Relaxed point defects in Ca2SiO4 (I4/mmm)

Each is one defect in a periodic cell, named by the atoms that it adds and removes. Nearby atoms may have rearranged, and its site needn't be the most stable one. Unless it was free, the lattice is the bulk crystal's, which may come from another functional.

One interstitial Na atom (Ca18NaO36Si9, charge +1), loosely relaxed in r2SCAN:
64
Lattice="-5.3498 -5.3498 -5.8191 -5.3498 5.3498 -5.8191 5.3498 -5.3498 -5.8191" pbc="T T T"
O -5.344 -5.319 -15.673
O -3.551 -7.128 -13.462
Ca -5.337 -5.335 -13.355
Ca -1.782 -5.341 -13.365
O -3.475 -3.567 -13.416
Ca -5.336 -1.799 -13.356
Ca -1.782 -1.794 -13.365
O -1.783 -7.174 -11.671
O -5.345 -3.567 -11.703
O -7.133 -1.779 -11.668
O -3.549 -5.361 -11.633
O -0.016 -5.362 -11.635
Si -3.561 -3.567 -11.608
Si -0.005 -3.568 -11.606
O -3.55 -1.773 -11.632
O -0.016 -1.774 -11.63
O -1.782 -3.567 -11.415
Ca -1.782 -5.635 -10.016
Ca -8.892 -1.783 -9.962
Ca -5.375 -1.782 -9.963
Ca -1.782 -1.499 -10.015
O 0.006 -7.165 -9.855
O -7.134 0.034 -9.875
O -3.572 0.027 -9.855
O -3.717 -3.568 -9.81
O 0.153 -3.57 -9.808
Na -1.782 -3.567 -8.892
O -1.783 -5.394 -7.688
O -1.782 -1.74 -7.688
O -1.783 1.783 -7.663
O 1.798 -5.356 -7.643
Ca 3.565 -3.567 -7.56
O -5.364 -1.782 -7.643
O -5.44 1.783 -7.597
Ca -3.763 -3.568 -7.478
Ca 0.201 -3.569 -7.479
Ca -3.579 0.013 -7.536
Ca -3.582 3.551 -7.536
O -3.568 -5.347 -5.858
Si -1.783 -5.345 -5.873
O 0.002 -5.347 -5.858
O 3.567 -5.311 -5.852
O -1.783 -3.567 -5.933
O -3.569 -1.788 -5.858
Si -1.783 -1.79 -5.874
O 0.003 -1.787 -5.859
O -3.569 1.782 -5.886
Si -1.782 1.782 -5.86
Si -5.338 -5.349 -5.843
Si 1.772 -5.347 -5.844
O -5.352 -3.568 -5.837
O 1.786 -3.567 -5.837
Si -5.338 -1.787 -5.844
Si 1.773 -1.787 -5.844
O -1.783 -0.006 -5.847
Ca -3.539 -3.567 -4.124
Ca -0.026 -3.567 -4.123
Ca 3.565 -3.567 -4.134
O -1.783 -1.82 -4.056
Ca -3.543 -0.004 -4.144
Ca -0.025 -0.003 -4.144
O -1.784 1.783 -4.053
O 1.777 -1.813 -4.035
O -0.015 -0.003 -1.823
